Relaxed structures: amorphous SiO2/HfO2 with an oxide layer of 50% Ga and 50% Te

Each slab has the added oxide between SiO2 below and HfO2 above. Learned potentials melted, quenched and relaxed it. DFT then relaxed only its middle, for up to 12 steps.

A slab (Ga4Hf24O110Si24Te4), relaxed in r2SCAN:
166
Lattice="10.5 0 0 0 10.5 0 0 0 29" pbc="T T F"
O 9.397 2.346 5.11
O 0.727 4.237 5.144
O 8.346 4.826 5.117
Si 9.644 3.925 5.512
O 1.41 1.772 5.58
O 10.32 10.194 5.601
O 6.551 6.678 5.724
O 3.377 3.662 5.788
Si 10.37 1.303 5.896
Si 1.814 3.294 5.99
O 2.364 9.515 6.105
Si 7.235 5.285 6.234
O 4.699 8.564 6.329
O 6.019 4.172 6.379
O 4.219 6.012 6.649
Si 0.819 9.331 6.556
Si 5.361 7.169 6.716
Si 4.443 4.417 6.771
O 0.429 7.787 6.884
O 9.6 4.135 7.099
Si 3.451 9.07 7.233
O 9.992 1.498 7.478
O 1.483 3.366 7.588
O 7.773 5.666 7.743
O 2.749 7.837 8.071
O 0.869 9.965 8.056
Si 0.24 4.218 8.218
Si 1.226 7.245 8.233
O 5.928 7.349 8.244
O 4.053 10.207 8.236
O 4.112 3.984 8.296
O 0.948 5.666 8.329
Si 10.428 0.563 8.731
Si 7.293 6.63 8.941
O 9.261 10.135 9.355
O 0.412 7.84 9.507
O 9.829 4.101 9.598
O 8.277 7.757 9.632
O 0.734 1.516 9.699
Si 4.395 10.331 9.797
O 5.879 0.517 9.936
Si 3.928 3.806 9.924
O 7.349 5.393 10.025
Si 9.608 8.669 10.015
O 7.703 2.667 10.148
O 2.54 3.113 10.437
Si 8.383 4.15 10.388
O 3.277 0.743 10.514
O 5.146 2.922 10.499
O 4.253 8.86 10.463
Si 6.368 1.897 10.652
Si 1.918 1.621 10.791
O 4.046 5.185 10.77
O 10.066 9.079 11.52
O 1.244 0.805 12.031
O 8.557 4.422 12.004
Si 3.713 8.588 11.976
O 2.153 8.917 12.171
O 6.554 1.557 12.254
Si 4.588 5.642 12.252
O 6.171 5.7 12.332
Si 0.781 9.776 12.431
O 0.726 3.33 12.504
O 3.888 7.073 12.459
O 4.828 9.455 12.817
Te 8.017 6.078 12.909
Te 1.124 4.997 13.024
Te 5.071 1.531 13.46
O 4.017 4.688 13.456
O 9.949 5.761 13.816
O 0.21 9.748 13.893
O 5.77 3.02 14.383
Si 5.12 9.296 14.446
O 7.504 5.707 14.639
O 5.858 0.305 14.656
Si 4.449 3.946 14.877
O 1.49 4.725 14.856
O 6.1 8.134 14.875
O 3.656 9.34 15.02
O 3.352 2.776 15.163
O 0.015 2.141 15.309
O 1.446 7.38 15.649
Ga 10.236 9.364 15.575
O 9.137 7.852 15.706
Te 8.764 1.909 15.829
Hf 10.438 6.23 15.941
O 8.775 0.018 16.085
O 4.832 4.825 16.137
Hf 1.625 3.061 16.24
Hf 7.222 7.142 16.234
Ga 2.585 8.652 16.283
O 1.222 9.895 16.541
O 0.433 4.537 16.96
O 8.443 5.644 17.125
O 7.16 8.685 17.61
O 8.74 1.982 17.713
O 3.698 8.744 17.741
O 2.797 3.786 17.838
O 6.041 6.531 17.798
O 0.889 1.984 17.87
O 0.022 6.911 18.04
O 3.136 0.846 18.138
O 6.237 0.78 18.171
Hf 4.646 5.081 18.183
O 2.962 6.234 18.232
Ga 1.364 0.081 18.305
Hf 8.118 10.315 18.318
Ga 4.617 10.315 18.545
Si 8.248 5.055 18.637
O 10.058 9.985 18.567
O 6.952 4.056 18.682
Hf 1.226 5.171 18.701
O 9.573 4.259 19.144
Hf 10.156 2.344 19.495
Hf 2.917 2.393 19.503
O 4.667 3.527 19.487
Hf 6.55 7.69 19.49
O 1.621 9.012 19.461
Hf 6.35 2.304 19.588
Hf 3.214 7.759 19.559
Hf 10.272 8.133 19.6
O 8.091 6.221 19.813
O 8.236 8.888 19.836
O 4.977 8.951 19.793
O 8.254 1.312 19.994
O 1.325 3.644 19.985
O 4.848 6.339 20.015
O 1.258 1.084 20.1
O 4.704 1.145 20.111
O 1.289 6.584 20.165
O 3.04 2.311 21.69
O 6.54 2.313 21.691
O 10.034 2.315 21.693
O 3.039 7.562 21.703
O 6.541 7.565 21.704
O 10.032 7.566 21.705
O 3.042 5.037 21.894
O 6.543 5.038 21.896
O 10.042 5.039 21.898
O 3.041 10.284 21.888
O 6.542 10.284 21.891
O 10.041 10.286 21.891
Hf 1.291 0.9 22.174
Hf 4.793 0.899 22.174
Hf 8.291 0.902 22.176
Hf 1.292 6.152 22.188
Hf 4.794 6.151 22.187
Hf 8.291 6.155 22.191
Hf 3.042 3.562 23.277
Hf 6.543 3.562 23.279
Hf 10.042 3.563 23.28
Hf 3.042 8.818 23.283
Hf 6.542 8.817 23.285
Hf 10.04 8.819 23.286
O 1.291 2.269 23.645
O 4.791 2.268 23.646
O 8.29 2.27 23.651
O 1.295 4.71 23.711
O 4.792 4.709 23.709
O 8.293 4.711 23.712
O 1.289 7.523 23.658
O 4.79 7.522 23.659
O 8.289 7.523 23.666
O 1.293 9.965 23.705
O 4.79 9.964 23.706
O 8.292 9.966 23.708

A slab (Ga4Hf24O110Si24Te4), relaxed in r2SCAN:
166
Lattice="10.5 0 0 0 10.5 0 0 0 29" pbc="T T F"
O 9.19 0.723 5.044
O 6.332 1.3 5.023
O 3.861 0.31 5.186
O 1.359 10.039 5.269
O 3.289 8.157 5.45
O 3.444 5.372 5.602
Si 7.74 1.018 5.797
Si 2.856 9.693 5.832
Si 10.483 0.13 5.915
Si 4.929 1.329 5.877
O 4.402 2.863 5.957
Si 3.821 6.833 6.229
O 5.456 6.79 6.246
O 7.414 4.981 6.516
O 1.947 3.514 6.602
Si 3.469 4.04 6.552
O 8.003 7.577 6.612
O 7.447 10.14 6.579
O 0.426 1.409 6.785
O 7.867 2.301 6.784
O 9.841 3.925 6.75
O 9.927 9.384 6.788
Si 6.879 6.454 6.941
Si 0.567 2.962 7.176
Si 8.284 3.799 7.212
Si 8.409 9.022 7.217
O 5.157 0.792 7.41
O 3.045 9.826 7.463
O 3.082 6.84 7.707
O 3.98 4.497 8.057
O 5.314 8.679 8.23
Si 4.472 10.071 8.236
O 6.716 6.516 8.56
O 0.556 2.949 8.794
O 8.104 3.951 8.803
O 8.279 9.181 8.809
Si 3.477 5.811 8.884
Si 5.784 7.586 9.339
O 10.309 0.265 9.417
O 4.528 6.656 9.825
O 3.974 10.311 9.764
Si 0.275 1.761 9.902
O 2.353 5.403 9.945
Si 9.339 9.583 10.01
O 1.86 1.465 10.338
O 4.416 2.197 10.409
Si 8.248 3.591 10.366
O 9.379 2.438 10.551
O 10.029 8.248 10.635
O 6.27 8.396 10.634
Si 3.355 1.01 10.669
O 6.737 3.293 10.95
O 8.705 4.877 11.26
O 8.605 10.292 11.291
Si 5.219 3.125 11.461
Si 2.616 4.866 11.47
O 4.201 4.404 11.599
O 1.372 3.947 11.796
Te 3.302 7.932 12.12
O 3.499 0.541 12.258
O 0.232 1.102 12.286
Si 6.461 8.297 12.251
O 2.577 6.232 12.445
Ga 9.517 7.795 12.359
O 7.722 7.365 12.537
Si 9.471 0.157 12.65
O 5.034 7.532 12.755
O 5.245 2.356 12.922
Si 8.959 4.918 12.852
Ga 0.78 2.694 13.015
O 6.514 9.65 13.085
O 10.045 6.133 13.17
O 9.916 9.266 13.334
O 9.602 3.553 13.419
Si 3.887 1.607 13.454
O 2.708 2.71 13.546
O 8.491 0.982 13.686
O 2.563 8.695 13.654
O 7.594 5.035 13.766
Te 6.996 0.344 14.73
O 0.642 2.278 14.913
O 3.92 1.234 15.045
Ga 0.107 5.94 15.081
Te 7.049 6.33 15.089
Si 2.244 8.294 15.232
O 8.743 7.093 15.349
O 1.695 4.869 15.391
O 0.745 7.672 15.382
O 3.353 7.097 15.5
Hf 2.411 2.882 15.643
Hf 9.348 2.929 15.574
O 7.611 1.862 15.876
O 9.578 4.761 15.977
O 8.056 9.876 15.967
O 2.422 9.551 16.179
O 3.926 4.238 16.301
O 6.793 4.948 16.293
Te 2.937 5.815 16.859
Hf 3.843 0.24 17.007
Hf 9.553 8.299 16.982
O 5.256 9.417 16.953
O 2.193 1.874 17.342
O 9.904 2.192 17.363
Hf 8.275 0.791 17.682
O 4.88 2.023 17.663
Hf 5.651 3.961 17.69
O 4.644 6.226 17.744
O 0.315 7.131 17.942
O 7.936 7.634 17.894
O 9.762 10.012 17.877
O 7.415 2.902 18.098
O 1.065 4.39 18.803
Ga 5.702 9.29 18.775
Hf 0.814 2.518 18.927
O 7.052 10.467 18.927
O 4.099 10.425 19.052
O 4.182 4.07 19.183
O 6.506 5.141 19.37
O 9.107 5.183 19.6
Hf 0.547 6.18 19.638
Hf 7.843 6.797 19.638
Hf 4.315 1.873 19.689
Hf 7.907 3.565 19.847
Hf 4.407 5.976 19.78
O 2.572 6.739 19.93
O 5.853 7.728 19.967
O 9.591 2.472 20.104
O 2.423 2.24 20.185
O 6.09 2.543 20.319
O 9.575 7.571 20.29
O 0.791 1.046 21.876
O 4.287 1.047 21.877
O 7.79 1.046 21.877
O 0.791 6.297 21.88
O 4.288 6.296 21.881
O 7.787 6.298 21.881
O 0.788 3.568 22.069
O 4.289 3.568 22.073
O 7.789 3.568 22.071
O 0.788 8.818 22.071
O 4.292 8.821 22.07
O 7.788 8.818 22.074
Hf 2.538 2.45 22.361
Hf 6.038 2.451 22.361
Hf 9.539 2.45 22.361
Hf 2.539 7.701 22.364
Hf 6.037 7.699 22.367
Hf 9.539 7.7 22.365
Hf 0.789 5.034 23.459
Hf 4.288 5.034 23.462
Hf 7.789 5.034 23.46
Hf 0.789 10.285 23.457
Hf 4.29 10.285 23.459
Hf 7.789 10.284 23.46
O 2.537 1.074 23.834
O 6.039 1.069 23.828
O 9.538 1.07 23.83
O 2.538 6.325 23.837
O 6.036 6.32 23.836
O 9.539 6.321 23.834
O 2.536 3.883 23.888
O 6.04 3.879 23.89
O 9.539 3.881 23.888
O 2.54 9.134 23.887
O 6.038 9.128 23.895
O 9.539 9.131 23.892

A slab (Ga4Hf24O110Si24Te4), relaxed in r2SCAN:
166
Lattice="10.5 0 0 0 10.5 0 0 0 29" pbc="T T F"
O 3.067 4.83 5.102
O 5.625 4.54 5.222
O 4.667 7.1 5.17
O 2.52 8.545 5.297
O 5.421 1.825 5.483
O 1.335 2.779 5.511
Si 4.436 5.567 5.616
O 0.04 7.7 5.632
O 4.965 9.688 5.614
O 0.708 10.421 5.554
O 9.241 5.176 5.742
Si 4.02 8.399 5.906
O 3.071 0.876 6.003
O 7.597 3.036 5.981
Si 1.106 8.886 6.014
Si 1.522 1.25 6.117
Si 5.995 3.208 6.087
Si 2.011 4.146 6.144
Si 4.64 0.647 6.248
Si 10.241 6.297 6.41
O 1.077 5.396 6.598
Si 8.636 4.002 6.712
O 4.352 5.691 7.237
O 9.753 3.099 7.453
O 2.792 3.655 7.497
O 3.855 8.33 7.536
O 5.402 3.393 7.611
O 1.316 8.785 7.641
O 1.115 1.322 7.662
O 5.012 0.699 7.832
O 9.558 6.74 7.829
O 7.817 4.798 7.868
Si 4.153 4.334 8.096
Si 10.461 2.067 8.47
Si 2.661 8.774 8.558
Si 8.626 5.834 8.798
Si 4.641 0.29 9.331
O 9.317 1.256 9.307
O 3.155 10.149 9.266
O 0.791 2.944 9.507
O 4.27 4.549 9.681
O 7.749 6.864 9.652
O 9.519 4.933 9.823
O 1.57 5.386 9.827
O 2.239 7.876 9.828
O 5.798 9.751 9.798
Si 0.447 4.315 10.251
O 4.65 1.558 10.411
Si 1.955 6.625 10.789
Si 8.887 1.334 10.881
Si 4.554 5.228 11.118
O 7.821 0.168 11.234
O 6.024 5.875 11.215
Si 7.336 6.822 11.216
O 8.152 2.777 11.305
Si 6.466 9.76 11.28
O 3.386 6.285 11.466
O 6.904 8.283 11.741
O 10.222 1.298 11.795
O 2.368 1.739 11.794
O 0.575 3.84 11.795
O 0.747 6.73 11.867
O 8.595 6.329 12.11
O 5.212 10.206 12.246
Te 4.325 1.452 12.315
Si 0.932 2.306 12.318
O 4.551 4.089 12.317
Si 10 6.57 12.935
O 6.326 1.911 13.101
Te 7.835 2.937 13.228
O 6.882 4.567 13.489
O 9.86 8.016 13.652
Si 5.227 4.656 13.751
O 1.145 10.019 13.807
O 0.834 2.467 13.913
O 4.771 6.183 13.895
O 10.065 5.437 14.1
Si 0.622 8.667 14.514
O 1.732 7.481 14.613
Ga 0.787 0.917 14.931
O 3.959 9.235 14.903
O 7.433 9.41 14.917
O 4.858 3.774 15.005
Hf 3.656 7.377 15.115
Te 7.265 7.565 15.081
O 9.531 1.103 15.559
Te 0.366 4.479 15.753
O 9.196 3.724 15.943
O 0.017 9.134 15.945
Ga 3.856 0.164 15.966
O 2.25 1.19 16.008
O 5.312 1.191 15.979
Ga 8.84 9.916 16.063
O 5.716 7.364 16.167
O 8.477 7.656 16.502
Hf 5.36 2.943 16.77
O 3.264 6.787 16.953
Hf 9.124 2.108 17.396
O 0.154 5.565 17.426
O 8.029 0.244 17.549
O 7.229 3.013 17.531
O 0.672 3.051 17.46
O 3.414 10.25 17.731
O 4.746 4.769 17.758
O 0.199 0.608 18.039
O 3.845 2.456 17.997
Hf 2.078 1.447 18.115
O 7.346 5.924 18.169
Hf 5.304 6.72 18.187
Hf 9.187 6.862 18.273
Ga 2.182 6.947 18.44
O 0.667 7.914 18.633
O 5.968 8.619 18.752
O 9.157 3.164 19.201
O 3.691 7.679 19.24
Hf 0.461 4.159 19.348
O 8.85 8.533 19.266
Hf 7.379 9.975 19.34
Hf 7.303 4.229 19.375
Hf 4.137 9.593 19.438
Hf 3.997 3.921 19.49
Hf 0.156 9.716 19.462
O 2.107 5.5 19.63
O 2.022 2.91 19.674
O 2.125 0.092 19.84
O 5.742 3.106 19.797
O 5.644 0.366 19.932
O 9.325 5.621 19.874
O 9.093 0.43 20.012
O 5.543 5.675 19.956
O 0.39 4.424 21.557
O 3.888 4.422 21.559
O 7.387 4.423 21.557
O 0.389 9.674 21.556
O 3.888 9.672 21.557
O 7.389 9.673 21.554
O 7.389 1.699 21.75
O 7.39 6.949 21.75
O 0.39 1.701 21.75
O 3.89 1.7 21.751
O 3.889 6.948 21.754
O 0.39 6.95 21.751
Hf 2.139 0.587 22.041
Hf 5.639 0.587 22.04
Hf 9.14 0.587 22.039
Hf 2.138 5.836 22.043
Hf 5.639 5.836 22.042
Hf 9.14 5.836 22.041
Hf 0.39 3.172 23.14
Hf 3.89 3.171 23.141
Hf 7.389 3.171 23.14
Hf 0.39 8.423 23.14
Hf 3.89 8.422 23.141
Hf 7.39 8.422 23.138
O 2.136 4.467 23.517
O 5.639 4.468 23.516
O 9.139 4.465 23.514
O 2.137 9.717 23.514
O 5.64 9.717 23.513
O 9.138 9.716 23.511
O 2.14 2.025 23.565
O 5.639 2.026 23.565
O 9.139 2.025 23.564
O 2.139 7.275 23.566
O 5.641 7.277 23.564
O 9.139 7.275 23.565

A slab (Ga4Hf24O110Si24Te4), relaxed in r2SCAN:
166
Lattice="10.5 0 0 0 10.5 0 0 0 29" pbc="T T F"
O 4.816 9.271 5.079
O 5.303 1.534 5.206
O 2.946 6.941 5.303
O 7.318 10.379 5.291
O 1.127 8.597 5.394
O 5.71 4.229 5.507
Si 5.718 0.02 5.653
O 1.994 0.681 5.723
O 5.503 6.865 5.787
Si 4.252 7.87 5.795
O 0.053 6.23 5.87
O 7.854 5.862 6.005
Si 1.434 7.113 5.988
O 9.991 10.393 5.997
Si 5.011 2.874 6.088
O 3.381 3.003 6.054
O 0.699 2.908 6.163
Si 1.025 9.971 6.222
Si 8.499 0.38 6.303
O 8.59 2.023 6.28
Si 6.28 5.552 6.294
Si 2.096 2.129 6.479
Si 9.253 5.872 6.838
Si 9.8 2.844 7.01
O 5.594 0.103 7.276
O 3.852 8.416 7.262
O 9.397 4.352 7.376
O 5.571 2.79 7.632
O 1.685 7.072 7.608
O 8.112 10.235 7.746
O 1.512 9.627 7.752
O 6.005 5.307 7.895
O 2.183 1.842 8.083
O 9.069 6.907 8.101
Si 2.499 8.381 8.144
O 10.091 1.973 8.347
Si 6.66 10.375 8.458
Si 5.738 3.947 8.771
O 6.212 8.931 9.1
Si 0.991 2.011 9.184
O 0.419 5.839 9.335
Si 9.555 6.662 9.623
O 6.685 0.868 9.739
O 2.899 8.585 9.656
O 6.944 3.409 9.782
O 4.556 4.205 9.817
O 1.36 3.419 9.941
O 0.597 0.866 10.257
Si 1.367 5.005 10.299
O 2.752 5.815 10.275
O 5.34 6.691 10.355
O 9.586 8.066 10.396
Si 5.891 8.229 10.509
Si 7.171 2.08 10.71
Si 4.271 5.534 10.704
O 8.841 5.585 10.695
Si 3.188 9.374 11.037
O 3.126 0.486 11.065
O 8.732 1.85 11.162
O 7.282 8.206 11.345
O 4.739 8.976 11.381
Si 10.048 0.935 11.508
O 0.769 5.163 11.801
Si 8.875 8.448 11.908
O 1.989 8.769 11.971
O 9.551 9.969 11.995
O 6.297 2.124 12.118
Si 9.715 5.54 12.081
O 4.267 5.23 12.301
Ga 2.399 1.248 12.535
O 0.548 1.629 12.643
O 9.577 7.042 12.667
O 3.801 2.384 13.135
O 9.286 4.354 13.135
Si 5.414 2.025 13.489
O 8.125 8.663 13.568
Te 6.917 7.224 13.678
Te 1.428 8.945 13.812
Hf 3.679 4.402 13.928
O 2.56 10.484 13.895
O 1.756 3.863 14.071
O 2.642 7.565 14.152
O 5.498 8.234 14.278
O 5.6 0.737 14.388
O 5.535 3.453 14.415
Te 10.431 3.546 14.484
O 7.307 6.302 15.331
O 10.407 5.149 15.407
O 4.28 5.614 15.447
Ga 5.722 9.715 15.425
Ga 3.441 7.335 15.781
Hf 6.416 4.685 15.988
O 1.16 9.899 15.993
O 4.18 8.964 16.324
Te 2.496 0.688 16.386
O 7.897 3.503 16.389
O 7.063 9.416 16.559
O 1.855 7.406 16.761
O 1.43 2.197 16.891
Hf 0.317 6.133 17.076
O 9.703 7.777 17.226
O 5.052 0.594 17.838
O 6.348 4.936 17.925
O 1.986 4.96 17.894
O 9.646 10.116 17.95
Hf 8.034 8.784 18.109
O 2.45 10.36 18.09
O 9.586 5.075 18.246
Hf 0.874 8.939 18.175
Hf 8.18 3.551 18.421
Hf 4.377 9.218 18.438
O 5.852 7.872 18.618
Hf 1.573 3.189 18.739
O 9.956 2.48 18.93
O 2.927 7.974 19.053
O 7.014 2.177 19.192
O 3.378 2.571 19.205
O 0.574 7.086 19.243
O 8.073 7.208 19.443
Hf 5.12 1.511 19.531
Hf 9.486 0.635 19.647
Hf 2.478 6.128 19.632
Hf 6.232 6.141 19.582
Ga 9.512 6.138 19.825
O 7.879 9.972 19.886
O 4.333 5.381 19.969
O 0.587 9.973 20.011
O 7.799 4.778 20.109
O 4.473 10.197 20.148
O 1.01 4.617 20.16
O 2.544 0.835 21.726
O 6.04 0.831 21.727
O 9.544 0.831 21.732
O 2.546 6.085 21.734
O 6.042 6.081 21.737
O 9.541 6.081 21.736
O 2.539 3.558 21.928
O 6.04 3.557 21.928
O 9.545 3.554 21.927
O 2.54 8.809 21.931
O 6.043 8.804 21.927
O 9.541 8.805 21.923
Hf 0.792 4.67 22.221
Hf 4.29 4.671 22.221
Hf 7.794 4.671 22.219
Hf 0.79 9.921 22.213
Hf 4.293 9.919 22.214
Hf 7.791 9.92 22.213
Hf 2.541 2.082 23.313
Hf 6.04 2.084 23.311
Hf 9.542 2.084 23.314
Hf 2.541 7.335 23.318
Hf 6.043 7.333 23.318
Hf 9.542 7.337 23.316
O 0.799 0.789 23.686
O 4.293 0.789 23.686
O 7.785 0.792 23.683
O 0.79 3.229 23.746
O 4.287 3.229 23.742
O 7.793 3.231 23.739
O 0.798 6.041 23.69
O 4.292 6.038 23.696
O 7.793 6.041 23.692
O 0.787 8.482 23.74
O 4.293 8.479 23.739
O 7.792 8.482 23.739

A slab (Ga4Hf24O110Si24Te4), relaxed in r2SCAN:
166
Lattice="10.5 0 0 0 10.5 0 0 0 29" pbc="T T F"
O 3.835 1.949 5.095
O 5.42 7.312 5.094
O 4.566 9.791 5.177
O 4.214 4.76 5.342
O 7.179 9.641 5.255
O 2.009 0.063 5.528
O 2.869 7.014 5.633
O 0.617 8.298 5.585
O 9.753 10.49 5.587
Si 3.579 0.453 5.738
O 0.619 5.64 5.721
Si 5.799 8.831 5.66
Si 4.319 6.324 5.837
O 7.817 1.751 5.944
Si 3.627 3.347 5.941
Si 8.202 0.136 6.067
O 2.006 3.444 6.119
Si 0.658 9.84 6.083
O 9.778 3.491 6.229
Si 1.352 7.005 6.181
Si 0.667 4.243 6.551
Si 8.435 2.931 6.929
O 3.978 0.544 7.316
O 4.425 3.103 7.337
O 5.976 8.555 7.253
O 4.625 6.351 7.44
O 7.401 4.099 7.452
O 0.725 9.852 7.692
O 8.092 10.269 7.662
O 1.272 7.04 7.815
O 0.771 4.534 8.15
Si 4.677 1.736 8.175
O 8.822 2.155 8.296
Si 5.634 7.336 8.266
O 6.238 1.427 8.499
Si 7.788 0.97 8.71
O 6.863 6.361 8.716
Si 6.924 4.75 8.906
Si 1.454 5.793 8.897
Si 0.937 9.923 9.258
O 5.454 4.332 9.492
O 2.901 5.269 9.476
O 4.806 8.034 9.508
O 3.898 1.733 9.561
O 2.444 9.45 9.614
O 0.536 0.928 9.783
O 8.034 4.428 10.04
O 10.335 8.946 9.97
O 0.552 6.249 10.136
O 8.308 0.628 10.193
Si 3.844 9.058 10.348
Si 4.082 4.523 10.364
Si 9.759 1.157 10.774
O 4.616 10.332 10.888
Si 4.306 1.568 11.173
O 9.544 2.659 11.297
O 3.727 3.277 11.291
Si 8.671 4.024 11.475
O 4.498 5.714 11.503
Si 9.799 8.984 11.492
O 5.877 1.967 11.576
Si 0.339 6.236 11.719
O 3.272 8.182 11.684
O 8.185 8.68 11.655
O 10.055 0.045 11.967
O 9.665 5.184 12.04
O 1.815 5.827 12.347
O 0.033 7.742 12.253
O 7.458 3.811 12.553
O 3.675 1.157 12.699
Te 3.459 6.651 12.734
Si 6.453 2.586 12.934
Te 7.406 8.903 13.383
O 2.399 3.119 13.722
O 7.277 1.505 13.777
O 7.7 7.185 13.921
Si 3.622 2.036 14.046
O 10.254 2.546 14
O 5.132 3.006 13.979
O 8.926 9.813 14.098
Ga 8.968 1.308 14.342
O 0.777 5.062 14.765
Te 1.141 3.261 15.133
O 6.065 5.525 15.287
O 3.476 1.47 15.52
Ga 4.957 4.207 15.543
O 0.441 8.216 15.511
Ga 7.497 6.518 15.825
O 3.225 4.593 15.935
Ga 9.63 9.446 15.9
O 9.175 0.831 16.09
O 8.92 5.316 16.116
Hf 0.225 6.413 16.14
O 8.226 8.227 16.298
O 4.698 3.119 17.622
O 1.639 6.086 17.565
O 4.645 10.122 17.679
O 7.4 3.022 17.82
O 9.889 3.089 17.776
O 7.199 6.494 17.825
O 9.932 9.766 17.785
O 2.106 2.998 17.896
O 4.387 6.504 17.891
O 2.155 10.187 17.867
Hf 3.42 1.407 17.981
Hf 3.328 4.766 18.035
O 9.758 6.669 17.971
Te 3.446 8.523 17.96
O 7.428 10.113 18.038
Hf 8.664 1.347 18.072
Hf 8.629 4.714 18.127
Hf 8.528 8.305 18.375
Hf 5.988 3.079 19.32
Hf 5.837 6.487 19.347
Hf 0.735 3.028 19.365
Hf 0.694 6.499 19.418
O 4.739 8.414 19.447
Hf 0.74 10.036 19.357
Hf 5.973 10.167 19.368
O 10.087 1.241 19.499
O 4.789 1.376 19.486
O 4.787 4.73 19.596
O 10.059 4.789 19.608
O 2.148 8.236 19.585
O 2.149 1.317 19.788
O 7.345 1.376 19.826
O 2.1 4.838 19.804
O 7.326 4.811 19.782
O 10.09 8.306 19.804
O 7.195 8.255 19.868
O 0.957 3.05 21.483
O 6.203 3.066 21.482
O 0.961 6.553 21.485
O 6.206 6.556 21.482
O 0.954 10.059 21.478
O 6.205 10.053 21.475
O 3.482 3.06 21.682
O 8.731 3.059 21.677
O 3.485 6.557 21.678
O 8.736 6.554 21.672
O 3.482 10.058 21.67
O 8.728 10.055 21.681
Hf 2.366 1.307 21.964
Hf 7.619 1.308 21.964
Hf 2.369 4.808 21.969
Hf 7.615 4.808 21.967
Hf 2.369 8.308 21.962
Hf 7.618 8.303 21.963
Hf 4.953 3.059 23.068
Hf 10.203 3.055 23.066
Hf 4.954 6.558 23.067
Hf 10.202 6.553 23.065
Hf 4.952 10.057 23.058
Hf 10.205 10.054 23.063
O 0.996 1.303 23.437
O 6.245 1.309 23.43
O 0.996 4.803 23.439
O 6.247 4.811 23.442
O 0.996 8.31 23.431
O 6.246 8.308 23.434
O 3.805 1.306 23.489
O 9.056 1.308 23.491
O 3.805 4.811 23.499
O 9.055 4.808 23.493
O 3.805 8.311 23.489
O 9.056 8.3 23.491
